Relaxed structures from a DFT study of an O vacancy in amorphous Ga2O3

They can include metastable forms and reference structures, such as a clean host or a free molecule. Learned potentials proposed many of the starting structures, and made any amorphous part.

A periodic cell (Ga72O107, charge +2), relaxed in r2SCAN:
179
Lattice="12.9124 0 0 0 12.9124 0 0 0 12.9124" pbc="T T T"
Ga 10.042 6.531 0.046
O 3.815 6.801 0.054
O 4.315 3.034 0.304
Ga 7.796 1.697 0.486
Ga 8.138 11.421 0.543
Ga 0.331 3.302 0.655
O 0.318 8.911 0.706
O 1.038 1.652 0.939
O 11.377 3.393 0.892
O 9.223 5.015 0.982
Ga 0.99 10.573 0.971
O 7.085 0.008 1.108
Ga 7.421 4.895 1.238
Ga 0.294 6.446 1.311
O 11.338 6.315 1.383
Ga 7.326 8.109 1.364
Ga 10.72 0.378 1.491
O 2.743 10.848 1.48
O 0.376 12.215 1.518
O 6.867 3.154 1.562
O 1.045 4.713 1.629
Ga 4.216 9.681 1.578
O 9.749 11.664 1.623
O 9.266 1.567 1.679
O 5.517 8.279 1.691
O 7.542 9.905 1.676
O 4.406 5.01 1.812
Ga 3.752 12.401 1.844
Ga 5.032 3.077 2.022
Ga 4.281 6.883 1.981
Ga 10.666 4.58 2.191
O 4.819 1.093 2.342
O 7.289 6.457 2.347
O 3.076 8.296 2.31
O 5.138 11.165 2.441
Ga 0.735 0.823 2.688
Ga 6.429 0.122 2.849
O 11.745 1.001 2.864
O 0.467 7.144 3.052
O 2.634 0.058 3.263
Ga 0.789 4.311 3.432
Ga 1.686 8.485 3.438
Ga 6.896 10.203 3.443
Ga 9.424 11.208 3.421
Ga 8.899 2.01 3.465
O 9.511 3.735 3.453
O 0.828 10.141 3.465
O 1.197 2.543 3.62
O 11.96 4.89 3.58
O 4.285 3.164 3.734
O 7.661 11.876 3.682
O 7.133 1.594 3.832
O 4.691 6.501 3.855
Ga 6.514 6.422 4.049
O 8.698 9.58 3.961
Ga 3.836 1.331 4.118
O 9.8 6.488 4.098
Ga 11.733 6.756 4.071
O 11.052 11.459 4.226
Ga 3.852 4.889 4.288
O 11.242 8.56 4.36
O 2.028 5.223 4.48
Ga 1.665 11.53 4.53
O 0.575 0.11 4.609
Ga 12.176 10.065 4.613
O 5.243 0.084 4.732
Ga 11.563 0.362 4.722
O 9.718 0.873 4.674
O 7.145 4.791 4.653
Ga 9.021 4.932 4.744
Ga 9.325 8.152 4.907
O 5.86 9.887 4.935
O 7.335 7.604 5.148
O 2.127 8.034 5.206
O 3.172 10.653 5.16
Ga 1.042 2.085 5.443
Ga 4.851 11.345 5.451
Ga 6.745 1.117 5.625
O 12.084 1.971 5.639
O 2.839 1.594 5.692
Ga 1.324 6.458 5.763
O 12.389 6.48 5.875
O 4.684 4.848 5.962
O 0.421 10.682 5.953
O 7.969 2.628 6.086
Ga 6.309 3.834 6.075
O 9.736 4.843 6.428
Ga 6.387 8.636 6.365
Ga 9.476 0.797 6.51
O 5.45 2.178 6.462
Ga 2.963 9.141 6.482
O 7.819 12.877 6.646
O 0.911 3.451 6.744
O 9.792 7.826 6.66
O 10.965 12.617 6.778
Ga 10.897 6.184 7.141
O 4.602 8.461 7.055
O 7.724 9.708 7.149
Ga 12.01 2.902 7.238
O 5.392 11.652 7.235
Ga 3.778 1.918 7.265
O 2.134 5.887 7.31
Ga 8.752 3.642 7.477
Ga 3.831 5.235 7.516
O 7.107 4.568 7.567
Ga 7.247 11.408 7.629
O 10.072 2.207 7.663
O 1.29 8.567 7.732
Ga 0.909 10.395 7.679
O 2.767 10.588 7.749
O 11.882 4.668 8.003
O 6.869 7.459 8.099
Ga 0.863 4.756 8.21
Ga 8.672 8.144 8.152
O 3.247 0.522 8.3
O 3.749 3.523 8.256
Ga 11.814 12.881 8.362
O 12.576 1.65 8.584
Ga 4.201 11.29 8.649
O 4.753 6.149 8.804
O 10.078 6.733 8.769
Ga 6.546 5.638 8.903
O 0.004 11.421 8.925
Ga 5.045 8.101 8.957
O 9.019 3.792 9.387
Ga 1.591 7.877 9.408
O 5.454 9.927 9.366
O 7.683 11.673 9.384
Ga 9.856 1.958 9.567
O 1.355 3.66 9.595
O 10.51 0.164 9.681
O 8.012 1.509 9.735
O 0.956 6.193 9.658
O 8.607 9.002 9.819
Ga 9.607 5.469 9.941
Ga 2.648 0.605 10.031
O 3.315 8.182 10.018
Ga 4.109 3.583 10.068
O 5.948 3.994 10.12
O 7.818 5.966 10.237
Ga 0.095 2.475 10.317
O 3.459 11.823 10.293
Ga 7.084 10.17 10.413
O 0.402 8.908 10.505
O 3.867 1.853 10.691
Ga 7.365 2.989 10.686
Ga 12.851 10.687 10.656
Ga 7.37 0.054 10.755
O 11.126 2.606 10.784
O 1.041 0.929 10.94
O 5.814 7.858 10.928
Ga 1.398 5.082 11.088
O 11.027 10.707 11.124
O 3.295 4.766 11.252
Ga 9.733 9.318 11.268
O 6.193 11.62 11.447
Ga 10.427 12.454 11.4
O 10.403 5.298 11.562
Ga 6.994 6.692 11.666
Ga 4.112 8.075 11.699
O 6.482 1.546 11.838
O 0.402 3.711 11.832
Ga 4.415 11.379 11.805
O 10.824 8.014 11.996
O 8.277 10.16 12.029
O 8.591 2.954 12.141
Ga 12.711 8.096 12.062
O 0.866 11.371 12.054
O 8.754 12.799 12.057
Ga 10.372 3.545 12.236
Ga 4.676 1.512 12.313
O 0.692 6.501 12.397
O 4.234 9.716 12.546
Ga 0.481 0.218 12.703
O 11.478 0.382 12.674
O 6.281 5.347 12.709
Ga 4.354 4.962 12.814
O 8.276 7.42 12.826
O 3.95 12.832 12.905

A periodic cell (Ga72O107, charge +2), relaxed in r2SCAN:
179
Lattice="12.9124 0 0 0 12.9124 0 0 0 12.9124" pbc="T T T"
Ga 10.037 6.503 0.072
O 3.764 6.791 0.063
O 4.31 3.047 0.311
Ga 7.803 1.649 0.487
Ga 0.34 3.293 0.645
O 0.296 8.895 0.716
Ga 8.186 11.386 0.686
O 1.05 1.645 0.926
O 11.385 3.367 0.892
O 9.222 4.99 1.012
Ga 0.953 10.566 0.969
O 7.096 12.878 1.135
Ga 7.415 4.87 1.229
Ga 0.295 6.439 1.308
O 11.341 6.286 1.402
Ga 7.324 8.082 1.378
O 2.708 10.845 1.431
Ga 10.752 0.4 1.521
O 0.355 12.218 1.516
O 6.87 3.134 1.566
O 1.048 4.704 1.62
O 5.512 8.287 1.569
Ga 4.234 9.727 1.571
O 9.281 1.589 1.665
O 4.362 5.021 1.848
O 9.742 11.729 1.773
Ga 3.664 12.427 1.794
O 7.668 9.792 1.907
Ga 5.043 3.052 2.026
Ga 4.296 6.91 1.972
Ga 10.672 4.535 2.2
O 4.767 1.104 2.327
O 7.275 6.425 2.346
O 3.122 8.335 2.341
O 5.071 11.275 2.359
Ga 0.751 0.832 2.684
Ga 6.313 12.907 2.831
O 11.784 1.027 2.894
O 0.496 7.135 3.048
O 2.582 0.069 3.246
Ga 8.843 1.98 3.442
Ga 0.807 4.304 3.424
Ga 1.708 8.49 3.44
O 9.527 3.69 3.491
O 0.859 10.151 3.473
O 1.227 2.543 3.618
O 11.97 4.866 3.581
O 4.331 3.174 3.749
Ga 7.164 10.06 3.71
Ga 9.443 11.526 3.656
O 7.574 11.859 3.744
O 7.087 1.54 3.8
O 4.732 6.533 3.852
Ga 3.812 1.344 4.094
Ga 6.549 6.421 4.059
O 9.82 6.501 4.126
Ga 11.764 6.724 4.071
Ga 3.868 4.915 4.225
O 11.191 11.5 4.232
O 8.909 9.811 4.32
O 11.313 8.527 4.386
O 9.666 0.673 4.547
O 2.044 5.223 4.468
Ga 12.21 10.055 4.604
Ga 1.666 11.541 4.572
O 5.189 0.075 4.737
O 0.619 0.159 4.72
O 7.18 4.792 4.701
Ga 11.606 0.376 4.775
Ga 9.065 4.926 4.757
Ga 9.443 8.191 4.965
O 5.867 9.864 4.989
O 7.367 7.709 5.051
O 2.131 8.027 5.213
O 3.18 10.645 5.171
Ga 1.036 2.078 5.442
Ga 4.857 11.331 5.465
Ga 6.726 1.062 5.585
O 12.03 2.042 5.596
O 2.861 1.642 5.678
Ga 1.331 6.447 5.758
O 4.675 4.873 5.935
O 12.399 6.441 5.882
O 0.443 10.67 5.963
O 8.121 2.484 6.07
Ga 6.26 3.844 6.053
Ga 9.409 0.88 6.447
Ga 6.402 8.591 6.416
O 5.5 2.178 6.453
O 9.731 4.845 6.457
Ga 2.966 9.129 6.49
O 7.807 12.827 6.62
O 9.824 7.811 6.717
O 10.925 12.696 6.745
O 0.906 3.43 6.751
O 4.597 8.422 7.076
Ga 3.796 1.926 7.249
Ga 12.003 2.893 7.245
Ga 10.908 6.173 7.179
O 7.723 9.672 7.219
O 2.129 5.878 7.31
O 5.397 11.637 7.254
Ga 8.765 3.61 7.478
Ga 3.828 5.24 7.497
O 7.098 4.479 7.558
O 10.105 2.215 7.698
O 1.278 8.555 7.742
Ga 0.907 10.383 7.693
Ga 7.258 11.391 7.653
O 2.767 10.569 7.759
O 11.887 4.662 8.02
O 6.894 7.396 8.063
O 3.775 3.529 8.235
Ga 0.866 4.742 8.21
Ga 8.677 8.122 8.21
O 3.239 0.541 8.277
Ga 11.78 12.88 8.345
O 12.589 1.627 8.573
Ga 4.208 11.254 8.657
O 4.763 6.122 8.801
O 10.074 6.718 8.814
Ga 6.55 5.58 8.895
O 12.865 11.398 8.911
Ga 5.012 8.065 8.983
O 8.99 3.774 9.402
Ga 1.566 7.867 9.418
O 5.44 9.89 9.372
O 7.692 11.639 9.415
Ga 9.849 1.938 9.581
O 1.37 3.643 9.59
O 10.508 0.146 9.693
O 0.943 6.177 9.656
O 8.008 1.476 9.752
O 8.554 8.967 9.905
Ga 2.648 0.615 10.007
Ga 9.587 5.445 9.968
O 3.292 8.152 10.032
Ga 4.102 3.595 10.056
O 5.951 3.976 10.116
O 7.798 5.955 10.238
Ga 0.099 2.461 10.306
O 3.445 11.826 10.271
Ga 7.048 10.153 10.447
O 0.367 8.896 10.507
Ga 12.796 10.672 10.648
O 3.865 1.865 10.674
Ga 7.362 2.963 10.691
Ga 7.37 0.023 10.787
O 11.127 2.593 10.78
O 1.045 0.924 10.935
O 5.786 7.835 10.934
Ga 1.394 5.076 11.087
O 10.979 10.689 11.151
O 3.29 4.766 11.251
Ga 9.684 9.305 11.353
O 6.157 11.607 11.431
Ga 10.413 12.451 11.419
O 10.389 5.273 11.584
Ga 6.973 6.676 11.671
Ga 4.089 8.071 11.72
O 0.395 3.704 11.821
Ga 4.377 11.39 11.798
O 6.473 1.527 11.857
O 10.802 7.998 12.031
O 0.814 11.357 12.044
O 8.587 2.936 12.147
Ga 12.688 8.088 12.07
O 8.748 12.783 12.094
Ga 10.37 3.514 12.242
O 8.238 10.139 12.158
Ga 4.659 1.53 12.301
O 0.676 6.493 12.392
O 4.208 9.726 12.528
Ga 0.475 0.211 12.693
O 11.47 0.385 12.686
O 6.253 5.34 12.724
Ga 4.32 4.961 12.837
O 8.265 7.386 12.833
O 3.893 12.861 12.862

A periodic cell (Ga72O107, charge +2), relaxed in HSE06:
179
Lattice="12.9124 0 0 0 12.9124 0 0 0 12.9124" pbc="T T T"
O 3.978 12.818 0.011
Ga 10.031 6.525 0.056
O 3.811 6.791 0.055
O 4.323 3.019 0.311
Ga 7.795 1.699 0.51
Ga 8.142 11.406 0.558
Ga 0.317 3.297 0.662
O 0.311 8.934 0.702
O 1.018 1.652 0.948
O 11.365 3.401 0.896
Ga 1.008 10.58 0.946
O 9.211 5.017 0.998
O 7.1 0.001 1.122
Ga 7.412 4.893 1.251
Ga 0.275 6.419 1.325
O 11.323 6.31 1.391
Ga 7.319 8.097 1.379
Ga 10.71 0.364 1.499
O 2.754 10.837 1.478
O 0.404 12.212 1.512
O 6.86 3.153 1.575
O 1.024 4.697 1.645
Ga 4.215 9.663 1.579
O 9.749 11.649 1.637
O 9.263 1.555 1.703
O 5.511 8.26 1.681
O 7.544 9.887 1.694
O 4.394 4.999 1.806
Ga 3.771 12.382 1.862
Ga 5.026 3.072 2.027
Ga 4.277 6.869 1.982
Ga 10.656 4.582 2.198
O 3.082 8.284 2.328
O 4.838 1.078 2.361
O 7.278 6.45 2.362
O 5.141 11.133 2.449
Ga 0.738 0.81 2.691
Ga 6.454 0.136 2.862
O 11.746 0.968 2.866
O 0.457 7.144 3.053
O 2.648 0.053 3.266
Ga 0.776 4.304 3.446
Ga 1.685 8.473 3.444
Ga 6.885 10.214 3.449
Ga 9.427 11.182 3.428
Ga 8.912 2.009 3.489
O 9.511 3.737 3.469
O 0.834 10.127 3.499
O 1.167 2.536 3.634
O 11.953 4.898 3.58
O 4.269 3.155 3.728
O 7.671 11.872 3.681
O 7.15 1.588 3.855
O 4.69 6.47 3.851
O 8.69 9.574 3.978
Ga 3.845 1.317 4.126
Ga 6.508 6.417 4.065
O 9.798 6.491 4.12
Ga 11.729 6.759 4.085
O 11.045 11.448 4.247
Ga 3.844 4.872 4.303
O 11.242 8.559 4.386
O 2.021 5.215 4.487
Ga 1.667 11.515 4.546
O 0.581 0.092 4.599
Ga 12.178 10.063 4.633
Ga 11.568 0.35 4.719
O 9.733 0.884 4.7
O 7.148 4.8 4.679
O 5.249 0.082 4.757
Ga 9.019 4.933 4.757
Ga 9.322 8.152 4.924
O 5.867 9.904 4.953
O 7.318 7.608 5.158
O 2.126 8.028 5.219
O 3.175 10.659 5.194
Ga 1.046 2.07 5.45
Ga 4.852 11.35 5.48
Ga 6.747 1.124 5.646
O 2.843 1.597 5.689
O 12.099 1.926 5.671
Ga 1.322 6.452 5.77
O 12.388 6.477 5.883
O 4.676 4.834 5.973
O 0.422 10.68 5.972
O 7.954 2.635 6.101
Ga 6.31 3.834 6.095
O 9.729 4.839 6.439
Ga 6.387 8.647 6.374
Ga 9.489 0.771 6.528
O 5.443 2.179 6.474
Ga 2.966 9.135 6.497
O 9.784 7.822 6.674
O 7.82 12.879 6.658
O 0.909 3.425 6.757
O 10.958 12.59 6.81
Ga 10.892 6.173 7.149
O 4.609 8.469 7.072
O 7.717 9.709 7.17
Ga 3.765 1.923 7.271
Ga 12.018 2.88 7.254
O 2.127 5.863 7.309
O 5.391 11.643 7.266
Ga 8.754 3.634 7.485
Ga 3.827 5.223 7.527
O 7.108 4.559 7.586
Ga 7.25 11.412 7.641
O 10.065 2.192 7.671
Ga 0.915 10.393 7.691
O 1.299 8.569 7.752
O 2.773 10.575 7.771
O 11.887 4.657 7.991
O 6.874 7.456 8.118
Ga 0.858 4.742 8.214
Ga 8.67 8.143 8.164
O 3.195 0.553 8.3
O 3.747 3.521 8.274
Ga 11.808 12.866 8.383
O 12.555 1.639 8.608
Ga 4.219 11.231 8.677
O 4.761 6.139 8.799
O 10.075 6.717 8.773
Ga 6.552 5.635 8.91
O 0.002 11.406 8.936
Ga 5.058 8.081 8.971
O 9.028 3.784 9.389
Ga 1.593 7.873 9.424
O 5.47 9.902 9.391
O 7.682 11.676 9.393
Ga 9.862 1.953 9.576
O 1.334 3.657 9.605
O 10.514 0.161 9.704
O 0.974 6.185 9.668
O 8.023 1.503 9.764
O 8.619 9.006 9.827
Ga 9.6 5.461 9.946
Ga 2.655 0.607 10.035
O 3.318 8.171 10.026
Ga 4.122 3.57 10.08
O 5.955 3.979 10.136
O 7.814 5.954 10.248
Ga 0.092 2.467 10.332
O 3.497 11.835 10.296
Ga 7.106 10.175 10.42
O 0.401 8.896 10.524
O 3.877 1.843 10.704
Ga 7.363 2.972 10.707
Ga 12.847 10.671 10.662
Ga 7.383 0.047 10.777
O 11.123 2.601 10.799
O 5.804 7.818 10.934
O 1.052 0.934 10.953
Ga 1.4 5.068 11.091
O 11.029 10.699 11.128
O 3.294 4.742 11.262
Ga 9.74 9.313 11.278
Ga 10.43 12.443 11.414
O 6.206 11.61 11.453
O 10.38 5.293 11.572
Ga 6.991 6.673 11.678
Ga 4.115 8.065 11.705
O 0.401 3.708 11.843
Ga 4.431 11.373 11.816
O 6.488 1.533 11.856
O 10.819 8.008 12.011
O 8.284 10.149 12.04
O 0.863 11.378 12.044
Ga 12.707 8.09 12.083
O 8.761 12.776 12.071
O 8.588 2.946 12.159
Ga 10.364 3.544 12.241
Ga 4.683 1.5 12.323
O 0.678 6.495 12.419
O 4.237 9.708 12.546
Ga 0.479 0.22 12.708
O 11.477 0.362 12.691
O 6.276 5.338 12.723
Ga 4.351 4.953 12.819
O 8.263 7.404 12.842

A periodic cell (Ga72O107, charge +2), relaxed in r2SCAN:
179
Lattice="12.9124 0 0 0 12.9124 0 0 0 12.9124" pbc="T T T"
Ga 10.049 6.531 0.082
O 3.833 6.813 0.062
O 4.305 3.044 0.322
Ga 7.78 1.71 0.529
Ga 8.105 11.429 0.513
Ga 0.334 3.313 0.643
O 0.3 8.921 0.695
O 1.013 1.65 0.927
O 11.382 3.39 0.91
O 9.226 5.004 1.023
Ga 0.972 10.575 0.959
O 7.071 0.023 1.131
Ga 7.422 4.899 1.273
Ga 0.296 6.427 1.328
O 11.336 6.312 1.429
Ga 7.325 8.112 1.364
O 2.727 10.838 1.435
Ga 10.698 0.371 1.508
Ga 4.204 9.682 1.526
O 0.312 12.203 1.508
O 6.857 3.16 1.599
O 7.517 9.925 1.623
O 9.739 11.649 1.587
O 9.25 1.565 1.722
O 1.043 4.692 1.657
O 5.516 8.293 1.691
O 4.455 5.024 1.807
Ga 3.747 12.387 1.782
Ga 5.011 3.103 2.041
Ga 4.284 6.895 1.986
Ga 10.663 4.56 2.224
O 4.802 1.096 2.322
O 3.069 8.303 2.292
O 7.279 6.465 2.364
O 5.115 11.149 2.421
Ga 0.715 0.811 2.661
Ga 6.436 0.141 2.883
O 11.723 1.009 2.882
O 0.462 7.156 3.054
O 2.582 0.025 3.17
Ga 1.686 8.496 3.427
O 0.806 10.145 3.432
Ga 6.852 10.214 3.389
Ga 9.402 11.136 3.362
Ga 8.872 2.015 3.501
O 9.509 3.729 3.498
Ga 0.78 4.266 3.458
O 1.219 2.5 3.632
O 11.96 4.877 3.603
O 4.212 3.167 3.738
O 7.676 11.858 3.662
O 7.118 1.606 3.881
O 4.671 6.502 3.852
O 8.658 9.511 3.884
Ga 11.72 6.764 4.042
Ga 3.831 1.286 4.052
Ga 6.496 6.408 4.064
O 9.794 6.469 4.146
O 10.992 11.465 4.217
Ga 3.814 4.902 4.319
O 11.198 8.561 4.335
O 1.987 5.226 4.498
Ga 1.659 11.53 4.482
O 0.525 0.072 4.595
Ga 12.137 10.069 4.562
O 5.28 0.053 4.654
Ga 11.525 0.372 4.733
O 7.144 4.79 4.688
O 9.724 0.956 4.758
Ga 9.016 4.921 4.795
Ga 9.294 8.137 4.922
O 5.831 9.889 4.897
O 3.148 10.647 5.12
O 7.307 7.605 5.153
O 2.127 8.062 5.202
Ga 1.138 1.885 5.418
Ga 4.822 11.347 5.379
O 2.871 1.142 5.615
Ga 6.619 1.155 5.68
O 12.199 2.009 5.661
Ga 1.32 6.507 5.774
O 12.387 6.525 5.852
O 0.353 10.645 5.919
O 4.686 4.942 5.966
Ga 6.249 3.852 6.109
O 7.857 2.622 6.181
Ga 6.34 8.659 6.332
O 5.26 2.253 6.387
Ga 9.354 0.703 6.547
O 9.769 4.783 6.475
Ga 2.936 9.193 6.495
O 9.757 7.817 6.697
O 7.677 12.868 6.689
O 1.726 3.071 6.784
O 10.934 12.642 6.787
Ga 3.436 2.173 7.14
Ga 11.008 6.107 7.124
O 4.574 8.527 7.061
O 7.673 9.805 7.068
O 5.243 11.732 7.198
Ga 11.788 2.724 7.26
O 2.139 5.823 7.268
Ga 8.682 3.652 7.521
Ga 3.898 5.365 7.547
O 7.075 4.622 7.583
Ga 0.796 10.344 7.644
O 9.987 2.154 7.681
O 12.192 4.456 7.68
O 1.344 8.556 7.732
O 2.62 10.706 7.681
Ga 7.049 11.405 7.736
Ga 1.115 4.423 8.044
O 6.902 7.534 8.034
Ga 8.613 8.366 8.042
O 3.086 0.722 8.315
O 3.845 3.667 8.305
Ga 3.821 11.866 8.374
Ga 11.765 12.836 8.396
O 12.545 1.615 8.584
O 4.808 6.277 8.824
O 10.507 6.592 8.802
Ga 6.61 5.78 8.879
O 12.845 11.371 8.917
Ga 5.073 8.229 8.973
O 5.702 9.934 9.326
O 9.044 3.815 9.396
Ga 1.634 7.852 9.421
O 7.733 11.734 9.398
Ga 9.811 1.959 9.616
O 1.407 3.553 9.61
O 1.079 6.154 9.647
O 10.482 0.173 9.716
O 8.735 9.047 9.747
O 7.975 1.554 9.758
Ga 9.694 5.496 9.925
O 3.348 8.272 10.019
Ga 2.606 0.767 10.118
Ga 4.199 3.648 10.089
O 6.012 4.099 10.18
O 7.924 6.091 10.177
O 3.465 11.968 10.214
Ga 0.05 2.498 10.332
Ga 7.169 10.195 10.427
O 0.42 8.892 10.501
O 3.917 1.916 10.706
Ga 7.359 3.025 10.744
Ga 12.868 10.667 10.662
Ga 7.356 0.084 10.771
O 11.107 2.635 10.787
O 0.982 0.964 10.972
O 5.839 7.815 10.958
Ga 1.435 5.084 11.075
O 11.054 10.709 11.149
Ga 9.792 9.299 11.247
O 3.325 4.782 11.271
Ga 10.409 12.433 11.428
O 6.229 11.642 11.489
O 10.38 5.298 11.602
Ga 7.045 6.667 11.659
Ga 4.145 8.073 11.694
Ga 4.43 11.386 11.686
O 0.393 3.746 11.821
O 6.484 1.577 11.871
O 10.846 7.993 12.005
O 8.326 10.145 11.996
O 0.874 11.392 12.041
Ga 12.732 8.075 12.059
O 8.738 12.802 12.069
O 8.601 2.945 12.175
Ga 4.683 1.522 12.343
Ga 10.363 3.559 12.27
O 0.701 6.488 12.424
O 4.245 9.745 12.494
Ga 0.436 0.216 12.708
O 11.443 0.407 12.682
O 6.327 5.329 12.708
Ga 4.388 4.979 12.818
O 8.297 7.412 12.849
O 3.947 12.822 12.848

A periodic cell (Ga72O107, charge +2), relaxed in HSE06:
179
Lattice="12.9124 0 0 0 12.9124 0 0 0 12.9124" pbc="T T T"
O 3.828 6.81 0.049
Ga 10.035 6.532 0.08
O 4.31 3.041 0.317
Ga 7.775 1.716 0.548
Ga 8.112 11.419 0.528
Ga 0.321 3.319 0.635
O 0.281 8.956 0.683
O 0.994 1.659 0.921
O 11.372 3.406 0.9
Ga 0.985 10.589 0.926
O 9.213 5.01 1.029
O 7.088 0.018 1.139
Ga 7.411 4.907 1.268
Ga 0.272 6.409 1.337
O 11.316 6.314 1.43
Ga 7.313 8.105 1.355
O 2.732 10.834 1.422
Ga 10.691 0.37 1.504
Ga 4.207 9.68 1.523
O 0.337 12.21 1.494
O 6.85 3.168 1.598
O 9.743 11.646 1.596
O 9.25 1.563 1.733
O 1.022 4.684 1.664
O 5.509 8.285 1.661
O 7.533 9.905 1.651
O 4.451 5.024 1.788
Ga 3.757 12.378 1.776
Ga 5.005 3.107 2.032
Ga 4.282 6.891 1.973
Ga 10.652 4.568 2.22
O 4.816 1.095 2.32
O 3.078 8.302 2.304
O 7.267 6.468 2.361
O 5.115 11.148 2.408
Ga 0.723 0.808 2.648
Ga 6.442 0.136 2.884
O 11.728 0.989 2.872
O 0.452 7.16 3.049
O 2.592 0.029 3.155
Ga 1.685 8.488 3.424
Ga 6.884 10.21 3.415
Ga 9.415 11.136 3.369
Ga 8.883 2.019 3.512
O 9.511 3.736 3.505
Ga 0.771 4.264 3.462
O 0.812 10.134 3.452
O 1.201 2.499 3.634
O 11.956 4.888 3.595
O 4.203 3.167 3.723
O 7.689 11.859 3.658
O 4.674 6.48 3.836
O 7.133 1.598 3.88
O 8.677 9.527 3.921
Ga 3.842 1.28 4.037
Ga 6.496 6.418 4.063
Ga 11.719 6.768 4.055
O 9.796 6.482 4.171
O 11.002 11.465 4.223
Ga 3.812 4.894 4.321
O 11.21 8.562 4.365
O 1.986 5.221 4.496
Ga 1.665 11.521 4.474
O 0.538 0.062 4.574
Ga 12.145 10.069 4.574
O 5.291 0.057 4.652
Ga 11.536 0.368 4.713
O 7.151 4.814 4.703
O 9.739 0.964 4.768
Ga 9.02 4.93 4.8
O 5.829 9.907 4.894
Ga 9.305 8.146 4.953
O 7.288 7.631 5.144
O 3.15 10.659 5.133
O 2.121 8.061 5.207
Ga 1.151 1.858 5.403
Ga 4.822 11.36 5.382
O 2.888 1.134 5.6
Ga 6.627 1.172 5.673
O 12.217 1.961 5.672
Ga 1.328 6.501 5.777
O 12.396 6.513 5.855
O 0.354 10.65 5.926
O 4.679 4.936 5.968
Ga 6.254 3.865 6.112
O 7.848 2.644 6.174
Ga 6.326 8.677 6.329
O 5.265 2.261 6.381
Ga 9.365 0.679 6.549
O 9.77 4.783 6.477
Ga 2.928 9.202 6.499
O 9.739 7.847 6.727
O 7.675 12.889 6.691
O 1.743 3.035 6.769
O 10.924 12.619 6.81
Ga 3.453 2.158 7.13
Ga 11.056 6.046 7.138
O 4.568 8.551 7.063
O 7.645 9.84 7.066
O 5.234 11.743 7.204
Ga 11.781 2.681 7.258
O 2.132 5.792 7.264
Ga 8.682 3.652 7.517
O 12.215 4.412 7.631
O 7.076 4.626 7.588
Ga 3.895 5.351 7.552
Ga 0.791 10.347 7.647
O 9.979 2.139 7.676
O 1.353 8.569 7.745
O 2.61 10.717 7.679
Ga 7.036 11.436 7.739
Ga 1.13 4.366 8.004
O 6.898 7.568 8.023
Ga 8.59 8.431 8.03
O 3.091 0.725 8.318
O 3.834 3.658 8.309
Ga 3.808 11.87 8.373
Ga 11.75 12.822 8.413
O 12.529 1.599 8.595
Ga 6.627 5.823 8.845
O 4.822 6.283 8.797
O 10.592 6.535 8.807
O 12.831 11.359 8.921
Ga 5.062 8.24 8.974
O 5.704 9.931 9.341
O 9.059 3.813 9.379
Ga 1.635 7.868 9.436
O 7.719 11.749 9.398
Ga 9.807 1.966 9.617
O 1.379 3.563 9.601
O 10.476 0.18 9.73
O 1.097 6.179 9.67
O 8.735 9.068 9.746
O 7.978 1.557 9.781
Ga 9.7 5.493 9.912
O 3.354 8.275 10.02
Ga 2.611 0.768 10.121
Ga 4.212 3.64 10.09
O 6.014 4.085 10.191
O 7.93 6.099 10.153
O 3.468 11.974 10.212
Ga 0.043 2.501 10.336
Ga 7.17 10.21 10.427
O 0.418 8.896 10.518
O 3.92 1.912 10.707
Ga 12.855 10.66 10.665
Ga 7.361 0.084 10.789
O 11.101 2.638 10.791
Ga 7.343 3.01 10.765
O 5.833 7.791 10.948
O 0.99 0.98 10.973
Ga 1.437 5.083 11.062
O 11.045 10.711 11.147
O 3.322 4.764 11.267
Ga 9.786 9.303 11.252
Ga 10.406 12.431 11.432
O 6.225 11.646 11.482
O 10.346 5.299 11.603
Ga 7.045 6.652 11.641
Ga 4.154 8.075 11.692
Ga 4.431 11.386 11.682
O 0.396 3.753 11.817
O 6.483 1.569 11.888
O 10.833 7.997 12.008
O 8.316 10.141 12.004
O 0.865 11.408 12.024
Ga 12.722 8.075 12.071
O 8.74 12.784 12.076
O 8.594 2.94 12.183
Ga 4.681 1.52 12.344
Ga 10.349 3.565 12.266
O 0.68 6.493 12.445
O 4.247 9.746 12.488
Ga 0.432 0.225 12.703
O 11.44 0.396 12.687
O 6.325 5.33 12.7
Ga 4.385 4.979 12.807
O 8.28 7.401 12.845
O 3.956 12.819 12.848
